Relaxed structures from a DFT study of N2H4 adsorbed on Rh(111) precovered with 7.9 NH per nm²

They can include metastable forms and reference structures, such as a clean host or a free molecule. Learned potentials proposed many of the starting structures, and made any amorphous part.

A slab (H12N10Rh64), relaxed in rev-vdW-DF2 with the first 32 atoms held:
86
Lattice="10.7803 0 0 -5.3901 9.336 0 0 0 25" pbc="T T F"
Rh 0 1.556 6
Rh 2.695 1.556 6
Rh 5.39 1.556 6
Rh 8.085 1.556 6
Rh -1.347 3.89 6
Rh 1.347 3.89 6
Rh 4.043 3.89 6
Rh 6.738 3.89 6
Rh -2.695 6.224 6
Rh 0 6.224 6
Rh 2.695 6.224 6
Rh 5.39 6.224 6
Rh -4.043 8.558 6
Rh -1.348 8.558 6
Rh 1.348 8.558 6
Rh 4.043 8.558 6
Rh 1.347 0.778 8.2
Rh 4.043 0.778 8.2
Rh 6.738 0.778 8.2
Rh 9.433 0.778 8.2
Rh 0 3.112 8.2
Rh 2.695 3.112 8.2
Rh 5.39 3.112 8.2
Rh 8.085 3.112 8.2
Rh -1.347 5.446 8.2
Rh 1.347 5.446 8.2
Rh 4.043 5.446 8.2
Rh 6.738 5.446 8.2
Rh -2.695 7.78 8.2
Rh 0 7.78 8.2
Rh 2.695 7.78 8.2
Rh 5.39 7.78 8.2
Rh 2.696 0.002 10.347
Rh 1.334 2.329 10.348
Rh -2.694 4.679 10.347
Rh 5.395 0.007 10.38
Rh 8.082 0.001 10.374
Rh -1.341 2.341 10.39
Rh 4.027 2.328 10.414
Rh 6.743 2.324 10.375
Rh -0.004 4.671 10.397
Rh 2.683 4.667 10.369
Rh 5.394 4.666 10.37
Rh -4.041 6.998 10.383
Rh -1.347 7.008 10.389
Rh 1.348 6.996 10.359
Rh 4.048 7 10.39
Rh -5.372 9.33 10.378
Rh 1.327 3.874 12.529
Rh -1.326 8.613 12.546
Rh 4.053 8.586 12.537
Rh 5.379 1.569 12.608
Rh 4.059 3.888 12.567
Rh 6.713 3.854 12.555
Rh 1.333 8.565 12.558
Rh 2.705 1.621 12.722
Rh -1.383 3.913 12.713
Rh -2.706 6.234 12.688
Rh 2.688 6.228 12.693
Rh 5.349 6.199 12.684
Rh 0.041 6.252 12.695
Rh -4.015 8.54 12.71
Rh 8.052 1.504 12.752
Rh -0.004 1.554 12.75
N 2.802 0.006 13.866
N 9.435 0.647 13.909
N 1.331 2.487 13.897
N 7.968 3.128 13.881
N 4.017 5.358 13.898
N -1.314 5.505 13.896
N 6.683 6.957 13.897
N 1.366 7.109 13.9
N 5.323 1.692 14.736
H 9.447 0.618 14.936
H 1.332 2.521 14.925
H 8.061 3.203 14.905
H 4.017 5.383 14.925
H -1.331 5.49 14.925
H 6.705 6.965 14.926
H 1.378 7.075 14.929
H -2.662 9.291 14.893
H 4.355 1.926 14.99
H 5.902 2.498 14.999
H 6.682 0.345 15.182
H -0.198 9.109 15.152
N 5.739 0.553 15.552

A slab (H12N10Rh64), relaxed in rev-vdW-DF2 with the first 32 atoms held:
86
Lattice="10.7803 0 0 -5.3901 9.336 0 0 0 25" pbc="T T F"
Rh 0 1.556 6
Rh 2.695 1.556 6
Rh 5.39 1.556 6
Rh 8.085 1.556 6
Rh -1.347 3.89 6
Rh 1.347 3.89 6
Rh 4.043 3.89 6
Rh 6.738 3.89 6
Rh -2.695 6.224 6
Rh 0 6.224 6
Rh 2.695 6.224 6
Rh 5.39 6.224 6
Rh -4.043 8.558 6
Rh -1.348 8.558 6
Rh 1.348 8.558 6
Rh 4.043 8.558 6
Rh 1.347 0.778 8.2
Rh 4.043 0.778 8.2
Rh 6.738 0.778 8.2
Rh 9.433 0.778 8.2
Rh 0 3.112 8.2
Rh 2.695 3.112 8.2
Rh 5.39 3.112 8.2
Rh 8.085 3.112 8.2
Rh -1.347 5.446 8.2
Rh 1.347 5.446 8.2
Rh 4.043 5.446 8.2
Rh 6.738 5.446 8.2
Rh -2.695 7.78 8.2
Rh 0 7.78 8.2
Rh 2.695 7.78 8.2
Rh 5.39 7.78 8.2
Rh 0.002 -0.001 10.351
Rh 2.706 0.005 10.409
Rh 8.084 0 10.401
Rh -1.34 2.338 10.364
Rh 1.342 2.338 10.365
Rh 4.047 2.337 10.368
Rh 6.731 2.334 10.368
Rh -2.689 4.671 10.405
Rh 0.003 4.67 10.38
Rh 2.692 4.669 10.401
Rh 5.387 4.658 10.359
Rh -1.349 6.995 10.352
Rh 1.35 6.995 10.351
Rh 4.049 7.008 10.364
Rh 6.732 7.008 10.361
Rh 0.002 9.329 10.427
Rh 0.002 1.548 12.531
Rh 5.394 6.194 12.528
Rh 5.394 1.524 12.621
Rh 2.717 1.612 12.561
Rh 8.059 1.612 12.557
Rh -2.716 6.281 12.552
Rh 2.715 6.275 12.556
Rh -1.346 3.901 12.707
Rh 1.341 3.905 12.684
Rh 4.046 3.923 12.739
Rh 6.734 3.915 12.708
Rh 0.002 6.222 12.667
Rh -4.08 8.599 12.7
Rh -1.409 8.614 12.735
Rh 1.412 8.613 12.726
Rh 4.079 8.596 12.706
N 0 0.145 13.905
N 2.674 3.068 13.908
N 8.082 3.067 13.892
N 0.001 4.695 13.915
N 5.406 4.79 13.909
N -2.777 7.729 13.886
N 2.772 7.724 13.887
N 0.006 7.812 13.862
N 5.244 1.58 14.794
H 0.002 0.187 14.932
H 4.456 0.927 14.911
H 8.024 3.007 14.916
H 2.59 3.081 14.933
H 0.007 4.707 14.944
H 5.441 4.897 14.932
H -2.779 7.674 14.913
H 0.018 7.724 14.888
H 2.765 7.66 14.913
H 7.011 0.708 15.002
H 4.931 2.528 15.027
N 6.386 1.248 15.623
H 6.077 0.624 16.377

A slab (H12N10Rh64), relaxed in rev-vdW-DF2 with the first 32 atoms held:
86
Lattice="10.7803 0 0 -5.3901 9.336 0 0 0 25" pbc="T T F"
Rh 0 1.556 6
Rh 2.695 1.556 6
Rh 5.39 1.556 6
Rh 8.085 1.556 6
Rh -1.347 3.89 6
Rh 1.347 3.89 6
Rh 4.043 3.89 6
Rh 6.738 3.89 6
Rh -2.695 6.224 6
Rh 0 6.224 6
Rh 2.695 6.224 6
Rh 5.39 6.224 6
Rh -4.043 8.558 6
Rh -1.348 8.558 6
Rh 1.348 8.558 6
Rh 4.043 8.558 6
Rh 1.347 0.778 8.2
Rh 4.043 0.778 8.2
Rh 6.738 0.778 8.2
Rh 9.433 0.778 8.2
Rh 0 3.112 8.2
Rh 2.695 3.112 8.2
Rh 5.39 3.112 8.2
Rh 8.085 3.112 8.2
Rh -1.347 5.446 8.2
Rh 1.347 5.446 8.2
Rh 4.043 5.446 8.2
Rh 6.738 5.446 8.2
Rh -2.695 7.78 8.2
Rh 0 7.78 8.2
Rh 2.695 7.78 8.2
Rh 5.39 7.78 8.2
Rh 2.7 0.001 10.365
Rh 5.386 0.001 10.364
Rh 8.091 0.002 10.366
Rh 10.776 0.001 10.365
Rh 1.349 2.336 10.414
Rh 4.044 2.327 10.36
Rh 6.74 2.332 10.412
Rh 9.432 2.326 10.361
Rh -2.689 4.669 10.368
Rh -0.006 4.669 10.366
Rh 2.7 4.67 10.369
Rh 5.386 4.668 10.364
Rh -4.041 6.998 10.409
Rh -1.348 6.993 10.361
Rh 1.349 7 10.41
Rh 4.043 6.993 10.361
Rh -1.347 3.842 12.541
Rh 4.041 3.841 12.543
Rh 6.733 3.96 12.546
Rh -1.347 8.514 12.536
Rh 4.044 8.514 12.538
Rh -4.046 8.627 12.547
Rh 1.343 8.63 12.544
Rh 1.342 3.961 12.559
Rh -0.002 1.567 12.746
Rh 2.696 1.561 12.735
Rh 5.384 1.567 12.745
Rh 8.089 1.563 12.749
Rh -0.009 6.239 12.731
Rh 2.7 6.234 12.746
Rh 5.384 6.234 12.735
Rh -2.694 6.233 12.752
N 1.348 0.701 13.912
N 6.733 0.707 13.92
N -1.351 2.446 13.923
N 4.037 2.438 13.911
N 1.338 5.397 13.921
N 6.728 5.376 13.918
N -1.348 7.118 13.915
N 4.045 7.115 13.914
H 1.345 0.692 14.948
H 6.723 0.651 14.946
H -1.37 2.513 14.949
H 3.972 2.516 14.936
H 6.71 5.321 14.944
H 1.321 5.408 14.948
H -1.342 7.193 14.94
H 4.058 7.181 14.94
H 1.728 2.992 15.241
N 1.99 2.896 16.233
N 1.344 1.718 16.746
H 1.674 3.741 16.722
H 0.38 1.898 17.051
H 1.874 1.395 17.557

A slab (H12N10Rh64), relaxed in rev-vdW-DF2 with the first 32 atoms held:
86
Lattice="10.7803 0 0 -5.3901 9.336 0 0 0 25" pbc="T T F"
Rh 0 1.556 6
Rh 2.695 1.556 6
Rh 5.39 1.556 6
Rh 8.085 1.556 6
Rh -1.347 3.89 6
Rh 1.347 3.89 6
Rh 4.043 3.89 6
Rh 6.738 3.89 6
Rh -2.695 6.224 6
Rh 0 6.224 6
Rh 2.695 6.224 6
Rh 5.39 6.224 6
Rh -4.043 8.558 6
Rh -1.348 8.558 6
Rh 1.348 8.558 6
Rh 4.043 8.558 6
Rh 1.347 0.778 8.2
Rh 4.043 0.778 8.2
Rh 6.738 0.778 8.2
Rh 9.433 0.778 8.2
Rh 0 3.112 8.2
Rh 2.695 3.112 8.2
Rh 5.39 3.112 8.2
Rh 8.085 3.112 8.2
Rh -1.347 5.446 8.2
Rh 1.347 5.446 8.2
Rh 4.043 5.446 8.2
Rh 6.738 5.446 8.2
Rh -2.695 7.78 8.2
Rh 0 7.78 8.2
Rh 2.695 7.78 8.2
Rh 5.39 7.78 8.2
Rh 9.425 2.334 10.335
Rh -2.696 9.334 10.331
Rh 0.001 0.013 10.374
Rh 8.095 0.001 10.369
Rh 1.344 2.338 10.389
Rh 4.05 2.322 10.365
Rh 6.744 2.343 10.395
Rh -0.005 4.669 10.379
Rh 2.703 4.674 10.375
Rh 5.389 4.681 10.36
Rh 8.086 4.663 10.4
Rh -4.029 7.008 10.395
Rh -1.342 6.996 10.381
Rh 1.354 7 10.394
Rh 4.048 7.002 10.365
Rh -0.011 9.328 10.385
Rh 1.351 8.59 12.538
Rh -0.002 1.575 12.592
Rh 2.672 1.597 12.576
Rh -1.343 3.842 12.569
Rh 4.024 3.843 12.57
Rh 1.385 3.881 12.583
Rh 4.084 8.548 12.553
Rh -4.054 8.63 12.581
Rh 5.401 1.529 12.718
Rh -2.637 6.209 12.677
Rh 0.043 6.213 12.68
Rh 2.725 6.224 12.729
Rh 5.4 6.28 12.717
Rh -1.367 8.583 12.719
Rh 8.125 1.545 12.776
Rh 6.706 3.916 12.751
N 2.606 0.111 13.835
N 6.762 0.656 13.901
N -1.243 2.391 13.899
N 5.271 3.12 13.881
N 1.37 5.361 13.901
N 6.779 5.52 13.91
N -1.293 6.99 13.897
N 4.045 7.122 13.907
H 2.553 0.21 14.87
H 6.706 0.629 14.926
H -1.202 2.447 14.923
H 5.203 3.118 14.908
H 1.341 5.379 14.928
H 6.773 5.516 14.938
H -1.323 6.992 14.925
H 4.066 7.173 14.933
H 2.903 2.599 15.005
N 2.865 2.609 16.039
H 1.168 1.464 16.299
H 2.3 3.433 16.281
N 2.186 1.398 16.429
H 2.373 1.234 17.419

A slab (H12N10Rh64), relaxed in rev-vdW-DF2 with the first 32 atoms held:
86
Lattice="10.7803 0 0 -5.3901 9.336 0 0 0 25" pbc="T T F"
Rh 0 1.556 6
Rh 2.695 1.556 6
Rh 5.39 1.556 6
Rh 8.085 1.556 6
Rh -1.347 3.89 6
Rh 1.347 3.89 6
Rh 4.043 3.89 6
Rh 6.738 3.89 6
Rh -2.695 6.224 6
Rh 0 6.224 6
Rh 2.695 6.224 6
Rh 5.39 6.224 6
Rh -4.043 8.558 6
Rh -1.348 8.558 6
Rh 1.348 8.558 6
Rh 4.043 8.558 6
Rh 1.347 0.778 8.2
Rh 4.043 0.778 8.2
Rh 6.738 0.778 8.2
Rh 9.433 0.778 8.2
Rh 0 3.112 8.2
Rh 2.695 3.112 8.2
Rh 5.39 3.112 8.2
Rh 8.085 3.112 8.2
Rh -1.347 5.446 8.2
Rh 1.347 5.446 8.2
Rh 4.043 5.446 8.2
Rh 6.738 5.446 8.2
Rh -2.695 7.78 8.2
Rh 0 7.78 8.2
Rh 2.695 7.78 8.2
Rh 5.39 7.78 8.2
Rh 2.696 0.011 10.347
Rh 2.695 4.67 10.342
Rh 1.333 6.997 10.346
Rh 5.387 0.003 10.397
Rh 8.073 -0.001 10.369
Rh -1.342 2.332 10.39
Rh 1.349 2.33 10.384
Rh 4.042 2.336 10.383
Rh 6.738 2.329 10.361
Rh 0.018 4.662 10.379
Rh 5.398 4.676 10.376
Rh 8.081 4.669 10.377
Rh -1.341 7.009 10.39
Rh 4.029 6.996 10.416
Rh 6.742 6.992 10.376
Rh -5.385 9.335 10.371
Rh -1.338 3.918 12.538
Rh 4.062 3.942 12.525
Rh 1.329 8.541 12.533
Rh 6.719 3.903 12.571
Rh 5.375 6.231 12.617
Rh -4.069 8.52 12.558
Rh 4.058 8.557 12.567
Rh -0.041 1.532 12.685
Rh 2.682 1.564 12.686
Rh 5.433 1.586 12.694
Rh 8.076 1.563 12.693
Rh 1.375 3.871 12.724
Rh 2.709 6.289 12.709
Rh -1.379 8.582 12.708
Rh -2.725 6.174 12.75
Rh -0.001 6.221 12.753
N 2.817 4.674 13.84
N 9.405 0.692 13.899
N 4.077 0.838 13.892
N 1.295 2.283 13.903
N 6.755 2.441 13.906
N -1.347 5.315 13.906
N 1.34 7.148 13.896
N -2.806 7.8 13.883
N 5.34 6.387 14.786
H 9.407 0.723 14.926
H 4.06 0.828 14.921
H 1.323 2.291 14.931
H 6.777 2.394 14.934
H 2.913 4.647 14.865
H -1.353 5.28 14.932
H 1.353 7.168 14.924
H -2.685 7.901 14.902
H 5.558 4.425 14.968
H 6.21 6.904 14.958
H 4.54 6.998 14.987
N 5.234 5.181 15.59
H 5.903 5.25 16.365

A slab (H8N8Rh64), relaxed in rev-vdW-DF2 with the first 32 atoms held:
80
Lattice="10.7803 0 0 -5.3901 9.336 0 0 0 25" pbc="T T F"
Rh 0 1.556 6
Rh 2.695 1.556 6
Rh 5.39 1.556 6
Rh 8.085 1.556 6
Rh -1.347 3.89 6
Rh 1.347 3.89 6
Rh 4.043 3.89 6
Rh 6.738 3.89 6
Rh -2.695 6.224 6
Rh 0 6.224 6
Rh 2.695 6.224 6
Rh 5.39 6.224 6
Rh -4.043 8.558 6
Rh -1.348 8.558 6
Rh 1.348 8.558 6
Rh 4.043 8.558 6
Rh 1.347 0.778 8.2
Rh 4.043 0.778 8.2
Rh 6.738 0.778 8.2
Rh 9.433 0.778 8.2
Rh 0 3.112 8.2
Rh 2.695 3.112 8.2
Rh 5.39 3.112 8.2
Rh 8.085 3.112 8.2
Rh -1.347 5.446 8.2
Rh 1.347 5.446 8.2
Rh 4.043 5.446 8.2
Rh 6.738 5.446 8.2
Rh -2.695 7.78 8.2
Rh 0 7.78 8.2
Rh 2.695 7.78 8.2
Rh 5.39 7.78 8.2
Rh 0.001 0 10.351
Rh 2.7 -0.001 10.403
Rh 8.087 -0.001 10.4
Rh -1.342 2.337 10.372
Rh 1.342 2.337 10.372
Rh 4.047 2.338 10.355
Rh 6.735 2.337 10.352
Rh -2.688 4.668 10.412
Rh 0.003 4.668 10.389
Rh 2.691 4.669 10.406
Rh 5.39 4.662 10.36
Rh -1.348 6.994 10.36
Rh 1.349 6.995 10.357
Rh 4.047 7.005 10.368
Rh 6.733 7.004 10.365
Rh 0.001 9.327 10.398
Rh -0.001 1.546 12.535
Rh 5.385 1.52 12.531
Rh 5.391 6.181 12.539
Rh 2.732 1.61 12.564
Rh 8.035 1.606 12.569
Rh -2.716 6.281 12.563
Rh 2.711 6.278 12.569
Rh -1.35 3.895 12.712
Rh 1.343 3.901 12.708
Rh 4.048 3.9 12.731
Rh 6.725 3.901 12.728
Rh 0 6.224 12.69
Rh -4.077 8.598 12.693
Rh -1.401 8.625 12.741
Rh 1.397 8.624 12.731
Rh 4.074 8.594 12.7
N -0.001 0.137 13.9
N 2.695 3.056 13.909
N 8.076 3.057 13.908
N -0.007 4.69 13.928
N 5.386 4.772 13.91
N -2.77 7.741 13.883
N 2.759 7.741 13.883
N 0.002 7.829 13.872
H 0.004 0.177 14.927
H 2.701 3.016 14.935
H 8.066 3.023 14.934
H 5.387 4.827 14.937
H -2.762 7.711 14.91
H 2.74 7.713 14.909
H 0.006 7.812 14.9
H -0.006 4.701 14.956
